Relaxed structures: Ima2 Ca2Ga2O5(010) on Cmc21 Gd3GaO6(110)

1 cell of Ca2Ga2O5(010) on 2 of Gd3GaO6(110), with [001] along [001]; the film is strained by +1.9% and −2.0% in the plane and +0.6% along its normal. The learned potential PET-MAD placed the film on the substrate, for up to three pairs of terminations. DFT then relaxed up to 6 Å on each side of the interface, with the rest of the substrate held and the rest of the film rigid, and the same atoms of each slab alone.

The interface (28 Ca, 40 Ga, 36 Gd and 142 O atoms), relaxed in r2SCAN+rVV10:
246
Lattice="5.4484 0 0 0 14.2815 0 0 0 53.76" pbc="T T F"
O 1.18 6.855 7.145
O 1.18 13.996 7.145
O 1.304 2.862 7.395
Gd 0.459 4.82 7.422
O 1.304 10.003 7.395
Gd 0.459 11.961 7.422
Ga 0.491 1.279 7.876
Ga 0.491 8.42 7.876
O 4.146 1.398 8.195
O 4.146 8.539 8.195
O 4.213 4.799 8.665
O 4.213 11.94 8.665
Gd 2.949 6.745 8.771
Gd 2.949 13.886 8.771
O 1.555 4.996 9.23
O 1.555 12.137 9.23
Gd 2.767 3.044 9.301
Gd 2.767 10.184 9.301
O 1.464 1.11 9.546
O 1.464 8.251 9.546
O 4.154 6.877 10.652
O 4.154 14.018 10.652
Gd 0.008 4.856 10.832
Gd 0.008 11.997 10.832
O 4.22 2.964 11.036
O 4.22 10.104 11.036
O 1.492 3.222 11.322
O 1.492 10.363 11.322
Gd 0.26 1.367 11.434
Gd 0.26 8.508 11.434
O 1.312 6.468 12.043
O 1.312 13.609 12.043
Ga 3.138 6.652 12.181
Ga 3.138 13.793 12.181
O 4.097 5.167 12.792
O 4.097 12.308 12.792
Gd 2.968 3.183 12.913
Gd 2.968 10.324 12.913
O 3.892 0.855 13.253
O 3.892 7.995 13.253
O 1.168 1.53 13.791
O 1.168 8.67 13.791
Gd 0.243 6.341 14.131
Gd 0.243 13.482 14.131
O 1.372 4.358 14.252
O 1.372 11.499 14.252
Ga 0.413 2.873 14.863
Ga 0.413 10.013 14.863
O 4.043 3.081 15.029
O 4.043 10.222 15.029
Gd 2.968 1.04 15.599
Gd 2.968 8.181 15.599
O 4.209 6.309 15.781
O 4.209 13.449 15.781
O 1.485 6.579 15.998
O 1.485 13.72 15.998
Gd 2.716 4.657 16.287
Gd 2.716 11.798 16.287
O 1.372 2.607 16.447
O 1.372 9.748 16.447
O 4.097 1.363 17.56
O 4.097 8.504 17.56
Gd 5.44 6.453 17.72
Gd 5.44 13.594 17.72
O 4.209 4.531 18.009
O 4.209 11.672 18.009
O 1.485 4.802 18.225
O 1.485 11.943 18.225
Gd 0.243 2.929 18.407
Gd 0.243 10.07 18.407
O 1.318 0.888 18.977
O 1.318 8.029 18.977
Ga 3.138 1.097 19.144
Ga 3.138 8.238 19.144
O 4.097 6.752 19.754
O 4.097 13.893 19.754
Gd 2.968 4.769 19.875
Gd 2.968 11.91 19.875
O 3.892 2.44 20.215
O 3.892 9.581 20.215
O 1.168 3.115 20.754
O 1.168 10.256 20.754
Gd 0.243 0.786 21.094
Gd 0.243 7.927 21.094
O 1.372 5.944 21.215
O 1.372 13.084 21.215
Ga 0.418 4.463 21.817
Ga 0.418 11.588 21.811
O 4.052 4.644 21.981
O 4.055 11.806 22.002
Gd 2.941 2.646 22.607
Gd 3.009 9.779 22.644
O 4.181 0.791 22.762
O 4.249 7.924 22.757
O 1.533 8.149 22.94
O 1.446 1.029 22.968
Gd 2.766 6.243 23.198
Gd 2.692 13.395 23.205
O 1.394 4.218 23.384
O 1.376 11.311 23.388
Gd 5.379 0.874 24.708
O 3.99 3.023 24.71
Gd 0.103 8.049 24.683
O 4.123 10.005 24.671
O 4.399 6.048 24.779
O 4.205 13.155 24.92
O 1.437 13.502 25.131
O 1.611 6.373 25.252
Gd 0.379 4.419 25.417
Gd 0.299 11.551 25.367
O 1.163 2.342 25.79
O 1.45 9.529 25.949
Ga 2.889 2.709 26.163
Ga 3.239 9.712 26.364
Gd 3.282 6.275 26.616
O 3.703 1.152 26.733
Gd 2.918 13.3 26.682
O 4.354 8.245 26.801
O 4.139 11.248 27.201
O 2.339 4.158 27.311
O 4.91 4.742 27.6
O 1.527 11.795 27.606
Ca 0.429 9.75 28.131
O 0.454 0.754 28.503
O 2.697 9.465 28.545
Ga 4.109 0.973 28.564
O 2.906 6.434 28.831
Ca 0.976 2.806 28.898
Ga 3.482 4.397 28.933
Ga 3.071 11.312 28.926
O 3.421 13.57 29.016
Ca 0.659 5.952 29.111
Ca 0.432 12.954 29.18
O 3.352 2.455 29.284
Ga 3.484 8.066 29.394
O 5.34 8.048 29.645
O 4.589 11.213 30.14
O 1.957 4.47 30.316
O 4.65 4.706 30.391
O 1.938 11.498 30.444
O 2.679 8.075 31.09
O 0.365 2.391 31.256
Ga 0.8 8.078 31.308
O 0.277 13.54 31.359
Ca 3.334 13.11 31.45
Ca 3.396 2.881 31.555
Ga 0.572 4.329 31.715
Ga 0.521 11.538 31.725
Ca 3.283 5.963 31.853
Ca 3.337 10.089 31.9
O 0.488 6.441 32.049
Ga 0.782 0.838 32.091
O 0.31 9.591 32.146
O 2.663 0.836 32.389
O 1.932 4.179 33.069
O 4.66 4.207 33.147
O 1.874 11.777 33.115
O 4.585 11.796 33.094
O 5.395 0.852 33.788
Ga 3.518 0.852 34.088
O 3.064 6.439 34.083
O 3.07 9.547 34.082
Ca 0.621 5.955 34.335
Ca 0.62 10.03 34.335
Ga 3.265 4.424 34.494
Ga 3.266 11.562 34.495
Ca 0.62 2.891 34.652
Ca 0.621 13.095 34.652
O 3.071 2.407 34.905
Ga 3.518 7.992 34.901
O 3.064 13.579 34.905
O 5.395 7.992 35.2
O 1.911 4.641 35.926
O 4.637 4.641 35.864
O 1.912 11.344 35.927
O 4.638 11.345 35.863
O 2.671 7.992 36.589
O 0.346 2.406 36.883
Ga 0.793 7.992 36.889
O 0.34 13.579 36.884
Ca 3.344 2.89 37.136
Ca 3.345 13.096 37.136
Ga 0.541 4.421 37.296
Ga 0.541 11.564 37.295
Ca 3.345 5.954 37.453
Ca 3.344 10.032 37.453
Ga 0.793 0.852 37.702
O 0.339 6.439 37.706
O 0.346 9.548 37.706
O 2.671 0.852 38.001
O 1.914 4.204 38.664
O 4.636 4.204 38.728
O 1.913 11.781 38.665
O 4.635 11.782 38.727
O 5.395 0.852 39.389
Ga 3.518 0.852 39.689
O 3.064 6.439 39.684
O 3.07 9.547 39.684
Ca 0.621 5.955 39.937
Ca 0.62 10.03 39.937
Ga 3.265 4.424 40.096
Ga 3.266 11.562 40.096
Ca 0.62 2.891 40.254
Ca 0.621 13.095 40.254
O 3.071 2.407 40.507
Ga 3.518 7.992 40.502
O 3.064 13.579 40.507
O 5.395 7.992 40.802
O 1.911 4.641 41.528
O 4.637 4.641 41.465
O 1.912 11.344 41.529
O 4.638 11.345 41.465
O 2.667 7.993 42.206
O 0.448 2.401 42.473
Ga 0.781 7.992 42.505
O 0.44 13.586 42.474
Ca 3.274 2.848 42.71
Ca 3.28 13.14 42.709
Ga 0.541 4.43 42.89
Ga 0.542 11.556 42.889
Ca 3.324 5.922 43.107
Ca 3.322 10.064 43.11
Ga 0.766 0.852 43.342
O 0.33 6.433 43.33
O 0.336 9.553 43.33
O 2.631 0.851 43.693
O 4.578 4.088 44.108
O 4.58 11.896 44.11
O 1.907 4.248 44.38
O 1.909 11.737 44.382
O 5.309 0.854 45.033
Ga 3.433 0.854 45.409
O 2.996 6.418 45.454
O 2.998 9.564 45.453
Ga 3.512 4.247 45.641
Ca 0.691 6.056 45.61
Ca 0.691 9.931 45.609
Ga 3.512 11.744 45.642
Ca 0.674 2.877 45.812
Ca 0.675 13.112 45.807
Ga 3.711 7.991 45.965
O 2.936 2.447 46.161
O 2.935 13.542 46.158
O 5.426 7.993 46.36
O 4.955 4.498 46.73
O 4.955 11.491 46.729

The strained slab of Ima2 Ca2Ga2O5(010) alone (28 Ca, 28 Ga and 70 O atoms), relaxed in r2SCAN+rVV10:
126
Lattice="5.4484 0 0 0 14.2815 0 0 0 32" pbc="T T F"
O 5.437 11.535 6.545
O 4.941 4.288 6.646
O 0.052 0.729 6.857
O 3.016 6.539 7.139
O 3.154 9.691 7.137
Ga 3.822 0.566 7.301
Ca 0.761 5.951 7.456
Ga 3.894 11.395 7.477
O 3.184 13.168 7.595
Ca 0.761 2.661 7.658
Ga 3.579 4.803 7.692
Ca 0.969 9.977 7.658
Ca 0.92 13.153 7.726
Ga 3.574 8.089 7.922
O 2.868 1.822 8.075
O 5.417 7.957 8.293
O 2.002 4.454 8.669
O 4.603 11.229 9.192
O 1.906 11.376 9.171
O 4.603 4.878 9.264
O 2.671 8.056 9.583
O 0.309 2.444 9.976
Ga 0.805 7.979 10.004
O 0.302 13.629 9.951
Ca 3.308 2.831 10.104
Ca 3.334 13.015 10.206
Ga 0.487 4.371 10.488
Ga 0.545 11.579 10.457
Ca 3.153 5.994 10.632
Ca 3.307 10.023 10.618
Ga 0.778 0.869 10.819
O 0.727 6.372 10.825
O 0.349 9.462 10.9
O 2.655 0.835 11.136
O 1.969 4.133 11.688
O 1.902 11.791 11.845
O 4.681 4.229 11.942
O 4.642 11.805 11.877
O 5.406 0.85 12.528
Ga 3.529 0.85 12.828
O 3.076 6.437 12.823
O 3.081 9.546 12.822
Ca 0.632 5.954 13.076
Ca 0.631 10.029 13.076
Ga 3.277 4.422 13.235
Ga 3.277 11.56 13.235
Ca 0.631 2.889 13.393
Ca 0.632 13.093 13.392
O 3.082 2.405 13.646
Ga 3.529 7.991 13.641
O 3.075 13.578 13.646
O 5.406 7.991 13.941
O 4.648 4.639 14.604
O 4.649 11.343 14.603
O 1.922 4.639 14.666
O 1.923 11.343 14.667
O 2.682 7.991 15.329
O 0.357 2.405 15.623
Ga 0.805 7.991 15.629
O 0.351 13.578 15.624
Ca 3.356 2.888 15.877
Ca 3.357 13.095 15.877
Ga 0.553 4.42 16.036
Ga 0.552 11.563 16.036
Ca 3.357 5.952 16.193
Ca 3.355 10.03 16.194
Ga 0.805 0.85 16.442
O 0.351 6.437 16.446
O 0.358 9.546 16.447
O 2.682 0.85 16.742
O 1.925 4.203 17.404
O 1.924 11.78 17.405
O 4.648 4.202 17.468
O 4.646 11.78 17.467
O 5.406 0.85 18.13
Ga 3.529 0.85 18.43
O 3.076 6.437 18.425
O 3.081 9.546 18.424
Ca 0.632 5.954 18.678
Ca 0.631 10.029 18.678
Ga 3.277 4.422 18.837
Ga 3.277 11.56 18.837
Ca 0.631 2.889 18.995
Ca 0.632 13.093 18.994
O 3.082 2.405 19.248
Ga 3.529 7.991 19.243
O 3.075 13.578 19.247
O 5.406 7.991 19.543
O 4.648 4.639 20.206
O 4.649 11.343 20.205
O 1.922 4.639 20.268
O 1.923 11.343 20.269
O 2.678 7.991 20.946
O 0.459 2.399 21.214
Ga 0.793 7.991 21.246
O 0.452 13.584 21.215
Ca 3.291 13.138 21.45
Ca 3.285 2.846 21.451
Ga 0.552 4.429 21.631
Ga 0.554 11.555 21.63
Ca 3.335 5.92 21.848
Ca 3.333 10.062 21.85
Ga 0.778 0.851 22.082
O 0.341 6.432 22.071
O 0.347 9.552 22.07
O 2.642 0.85 22.434
O 4.59 4.086 22.849
O 4.592 11.894 22.851
O 1.919 4.246 23.12
O 1.921 11.736 23.122
O 5.321 0.852 23.774
Ga 3.444 0.853 24.15
O 3.007 6.417 24.195
O 3.009 9.562 24.194
Ca 0.703 9.93 24.35
Ga 3.523 4.246 24.382
Ca 0.702 6.054 24.351
Ga 3.523 11.742 24.383
Ca 0.686 13.111 24.548
Ca 0.686 2.875 24.552
Ga 3.723 7.989 24.706
O 2.947 2.446 24.902
O 2.946 13.54 24.899
O 5.438 7.992 25.1
O 4.966 4.497 25.471
O 4.967 11.489 25.47

The interface (28 Ca, 40 Ga, 36 Gd and 142 O atoms), relaxed in r2SCAN+rVV10:
246
Lattice="5.4484 0 0 0 14.2815 0 0 0 53.76" pbc="T T F"
O 1.18 6.855 7.085
O 1.18 13.996 7.085
O 1.304 2.862 7.336
O 1.304 10.003 7.336
Gd 0.459 4.82 7.363
Gd 0.459 11.961 7.363
Ga 0.491 1.279 7.816
Ga 0.491 8.42 7.816
O 4.146 1.398 8.135
O 4.146 8.539 8.135
O 4.213 4.799 8.606
O 4.213 11.94 8.606
Gd 2.949 6.745 8.711
Gd 2.949 13.886 8.711
Gd 2.767 3.044 9.241
O 1.555 4.996 9.171
Gd 2.767 10.184 9.241
O 1.555 12.137 9.171
O 1.464 1.11 9.487
O 1.464 8.251 9.487
O 4.154 6.877 10.592
O 4.154 14.018 10.592
Gd 0.008 4.856 10.773
Gd 0.008 11.997 10.773
O 4.22 2.964 10.976
O 4.22 10.104 10.976
O 1.492 3.222 11.263
O 1.492 10.363 11.263
Gd 0.26 1.367 11.374
Gd 0.26 8.508 11.374
O 1.312 6.468 11.984
O 1.312 13.609 11.984
Ga 3.138 6.652 12.122
Ga 3.138 13.793 12.122
O 4.097 5.167 12.732
O 4.097 12.308 12.732
Gd 2.968 3.183 12.853
Gd 2.968 10.324 12.853
O 3.892 0.855 13.193
O 3.892 7.995 13.193
O 1.168 1.53 13.732
O 1.168 8.67 13.732
Gd 0.243 6.341 14.071
Gd 0.243 13.482 14.071
O 1.372 4.358 14.193
O 1.372 11.499 14.193
Ga 0.413 2.873 14.803
Ga 0.413 10.013 14.803
O 4.043 3.081 14.97
O 4.043 10.222 14.97
Gd 2.968 1.04 15.539
Gd 2.968 8.181 15.539
O 4.209 6.309 15.722
O 4.209 13.449 15.722
O 1.485 6.579 15.938
O 1.485 13.72 15.938
Gd 2.716 4.657 16.227
Gd 2.716 11.798 16.227
O 1.372 2.607 16.387
O 1.372 9.748 16.387
O 4.097 1.363 17.5
O 4.097 8.504 17.5
Gd 5.44 6.453 17.66
Gd 5.44 13.594 17.66
O 4.209 4.531 17.949
O 4.209 11.672 17.949
O 1.485 4.802 18.165
O 1.485 11.943 18.165
Gd 0.243 2.929 18.348
Gd 0.243 10.07 18.348
O 1.318 0.888 18.917
O 1.318 8.029 18.917
Ga 3.138 1.097 19.084
Ga 3.138 8.238 19.084
O 4.097 6.752 19.695
O 4.097 13.893 19.695
Gd 2.968 4.769 19.816
Gd 2.968 11.91 19.816
O 3.892 2.44 20.156
O 3.892 9.581 20.156
O 1.168 3.115 20.694
O 1.168 10.256 20.694
Gd 0.243 0.786 21.034
Gd 0.243 7.927 21.034
O 1.372 5.944 21.155
O 1.372 13.084 21.155
Ga 0.421 4.446 21.752
Ga 0.416 11.605 21.756
O 4.058 4.664 21.942
O 4.049 11.781 21.93
Gd 3.01 2.638 22.598
Gd 2.939 9.792 22.571
O 4.252 0.784 22.708
O 4.185 7.942 22.695
O 1.533 1.009 22.888
O 1.454 8.161 22.892
Gd 2.706 6.251 23.135
Gd 2.764 13.387 23.149
O 1.378 4.173 23.328
O 1.389 11.369 23.326
Gd 0.097 0.911 24.643
O 4.113 2.883 24.626
Gd 5.411 8.022 24.618
O 4.012 10.115 24.694
O 4.393 13.17 24.729
O 4.221 6.057 24.856
O 1.462 6.362 25.056
O 1.605 13.506 25.216
Gd 0.303 4.421 25.314
Gd 0.384 11.543 25.367
O 1.227 9.475 25.634
O 1.433 2.42 25.913
Ga 2.915 9.828 26.161
Ga 3.231 2.582 26.331
Gd 2.935 6.195 26.608
Gd 3.281 13.412 26.574
O 4.35 1.09 26.71
O 3.775 8.342 26.897
O 4.133 4.183 27.133
O 2.226 11.224 27.309
O 4.783 11.811 27.536
O 1.506 4.736 27.563
Ca 0.347 2.696 28.128
O 1.245 7.896 28.343
O 2.775 2.421 28.404
Ga 3.007 8.13 28.647
Ca 0.421 9.899 28.768
O 2.828 13.553 28.771
Ga 3.029 4.257 28.875
Ga 3.267 11.533 28.93
Ca 0.482 13.079 29.018
Ca 0.349 5.963 29.073
O 3.519 6.393 29.054
Ga 2.676 0.95 29.422
O 3.616 9.638 29.399
O 0.783 0.966 29.589
O 4.516 4.058 30.128
O 1.738 11.588 30.191
O 1.821 4.329 30.341
O 4.454 11.943 30.383
O 3.605 0.927 31.023
O 0.564 9.535 31.222
Ga 0.038 0.928 31.284
O 0.483 6.413 31.282
Ca 3.055 5.959 31.451
Ga 0.36 4.389 31.612
Ca 3.016 10.051 31.556
Ga 0.364 11.473 31.647
Ca 2.974 13.116 31.809
Ca 2.998 2.96 31.86
O 0.59 13.618 31.999
O 0.575 2.442 32.102
Ga 0.102 7.999 32.051
O 3.668 8.001 32.346
O 4.417 4.643 32.963
O 4.453 11.337 33.037
O 1.707 4.671 33.108
O 1.715 11.365 33.073
O 0.958 8.006 33.734
O 3.288 2.419 34.029
Ga 2.835 8.006 34.034
O 3.283 13.592 34.028
Ca 0.283 2.902 34.282
Ca 0.284 13.108 34.282
Ga 3.087 4.434 34.441
Ga 3.087 11.577 34.441
Ca 0.285 5.966 34.599
Ca 0.283 10.044 34.598
Ga 2.835 0.865 34.847
O 3.282 6.45 34.852
O 3.289 9.559 34.851
O 0.958 0.865 35.147
O 1.716 4.217 35.81
O 1.715 11.794 35.809
O 4.442 4.216 35.872
O 4.441 11.794 35.873
O 3.682 0.865 36.535
Ga 0.111 0.865 36.835
O 0.559 6.451 36.829
O 0.564 9.559 36.83
Ca 3.009 5.968 37.083
Ca 3.007 10.043 37.083
Ga 0.363 4.436 37.242
Ga 0.363 11.574 37.242
Ca 3.007 2.904 37.399
Ca 3.009 13.107 37.4
Ga 0.111 8.006 37.648
O 0.565 2.419 37.652
O 0.558 13.591 37.653
O 3.682 8.006 37.948
O 4.439 4.653 38.61
O 4.44 11.357 38.611
O 1.717 4.654 38.674
O 1.718 11.357 38.673
O 0.958 8.006 39.336
O 3.288 2.419 39.631
Ga 2.835 8.006 39.636
O 3.283 13.592 39.63
Ca 0.283 2.902 39.883
Ca 0.284 13.108 39.884
Ga 3.087 4.434 40.042
Ga 3.087 11.577 40.043
Ca 0.285 5.966 40.2
Ca 0.283 10.044 40.2
Ga 2.835 0.865 40.449
O 3.282 6.45 40.453
O 3.289 9.559 40.453
O 0.958 0.865 40.749
O 1.716 4.217 41.412
O 1.715 11.794 41.411
O 4.442 4.216 41.474
O 4.441 11.794 41.475
O 3.704 0.844 42.129
O 0.456 9.45 42.377
Ga 0.124 0.873 42.456
O 0.644 6.378 42.523
Ca 3.002 5.977 42.645
Ca 3.124 10.023 42.662
Ga 0.325 4.382 42.8
Ga 0.381 11.565 42.836
Ca 3.036 13.027 43.093
O 0.584 2.473 43.245
Ca 3.001 2.828 43.178
Ga 0.098 7.946 43.296
O 0.637 13.653 43.336
O 3.666 7.971 43.676
O 4.429 4.751 44.084
O 1.786 11.2 44.078
O 4.481 11.411 44.131
O 1.799 4.392 44.792
O 0.874 8.03 45.008
O 3.643 1.715 45.059
Ga 2.742 8.128 45.326
Ca 0.156 2.712 45.572
Ca 0.026 13.251 45.567
Ga 3.373 4.823 45.67
Ca 5.396 10.041 45.653
O 3.21 13.179 45.682
Ga 2.486 11.417 45.792
Ga 2.622 0.597 45.949
Ca 0.587 5.94 46.001
O 3.211 9.7 46.133
O 2.918 6.564 46.234
O 0.97 0.844 46.437
O 0.952 11.615 46.734
O 4.688 4.353 46.79

The strained slab of Ima2 Ca2Ga2O5(010) alone (28 Ca, 28 Ga and 70 O atoms), relaxed in r2SCAN+rVV10:
126
Lattice="5.4484 0 0 0 14.2815 0 0 0 33.6" pbc="T T F"
O 0.93 4.471 7.333
O 4.698 11.496 7.265
O 0.97 7.973 7.602
O 2.963 13.713 7.821
O 3.207 2.577 7.924
Ca 0.618 13.088 7.971
Ga 2.615 7.729 8.101
Ga 2.469 4.284 8.26
Ca 5.39 2.898 8.414
O 3.203 6.029 8.356
Ga 3.388 11.966 8.383
Ca 0.012 6.12 8.482
Ca 0.167 9.848 8.464
Ga 2.748 0.995 8.712
O 0.88 0.876 9.025
O 3.661 8.829 8.985
O 1.783 11.516 9.181
O 4.487 4.287 9.933
O 1.798 4.048 9.981
O 4.383 11.844 10.005
O 3.67 0.835 10.36
Ga 0.101 0.797 10.736
O 0.669 6.515 10.707
O 0.576 9.612 10.791
Ca 2.996 9.958 10.855
Ca 3.046 5.885 10.976
Ga 0.399 4.431 11.218
Ga 0.313 11.51 11.258
Ca 3.162 2.882 11.384
Ca 3.003 13.127 11.402
O 0.636 13.513 11.51
Ga 0.137 8.013 11.587
O 0.431 2.312 11.653
O 3.719 7.979 11.909
O 1.793 11.356 12.523
O 1.735 4.644 12.641
O 4.48 4.673 12.607
O 4.498 11.359 12.658
O 0.977 8.001 13.289
O 3.308 2.413 13.584
Ga 2.854 8.001 13.589
O 3.302 13.586 13.584
Ca 0.302 2.897 13.837
Ca 0.304 13.103 13.837
Ga 3.107 4.428 13.996
Ga 3.106 11.572 13.996
Ca 0.304 5.961 14.154
Ca 0.302 10.039 14.153
Ga 2.854 0.86 14.402
O 3.301 6.445 14.407
O 3.308 9.554 14.407
O 0.977 0.86 14.702
O 1.735 4.212 15.365
O 4.461 4.211 15.428
O 1.734 11.789 15.364
O 4.46 11.789 15.428
O 3.701 0.86 16.09
Ga 0.13 0.86 16.39
O 0.578 6.446 16.384
O 0.583 9.554 16.385
Ca 3.028 5.963 16.638
Ca 3.027 10.037 16.638
Ga 0.382 4.431 16.797
Ga 0.382 11.569 16.797
Ca 3.027 2.898 16.954
Ca 3.028 13.102 16.955
O 0.584 2.413 17.208
Ga 0.13 8.001 17.203
O 0.577 13.586 17.208
O 3.701 8 17.503
O 1.736 4.649 18.229
O 4.458 4.648 18.165
O 1.737 11.352 18.229
O 4.46 11.352 18.166
O 0.977 8.001 18.891
O 3.308 2.413 19.186
Ga 2.854 8.001 19.191
O 3.302 13.586 19.185
Ca 0.302 2.897 19.439
Ca 0.304 13.103 19.439
Ga 3.107 4.428 19.598
Ga 3.106 11.572 19.598
Ca 0.304 5.961 19.756
Ca 0.302 10.039 19.755
Ga 2.854 0.86 20.004
O 3.301 6.445 20.009
O 3.308 9.554 20.009
O 0.977 0.86 20.304
O 1.735 4.212 20.967
O 4.461 4.211 21.029
O 1.734 11.789 20.966
O 4.46 11.789 21.03
O 3.723 0.839 21.685
O 0.475 9.445 21.932
Ga 0.143 0.867 22.011
O 0.663 6.373 22.078
Ca 3.021 5.972 22.201
Ca 3.143 10.018 22.217
Ga 0.344 4.377 22.356
Ga 0.4 11.559 22.392
Ca 3.055 13.022 22.648
Ca 3.02 2.823 22.734
O 0.603 2.467 22.801
Ga 0.117 7.94 22.852
O 0.657 13.648 22.891
O 3.686 7.966 23.231
O 4.448 4.746 23.639
O 1.805 11.195 23.633
O 4.5 11.405 23.686
O 1.818 4.387 24.347
O 3.662 1.71 24.614
O 0.893 8.025 24.564
Ga 2.761 8.123 24.881
Ca 0.175 2.707 25.127
Ca 0.045 13.246 25.122
Ga 3.392 4.818 25.226
Ca 5.415 10.036 25.208
O 3.229 13.174 25.238
Ga 2.505 11.412 25.347
Ga 2.641 0.592 25.505
Ca 0.606 5.935 25.556
O 3.23 9.695 25.689
O 2.937 6.559 25.79
O 0.989 0.839 25.992
O 4.707 4.347 26.345
O 0.971 11.61 26.29
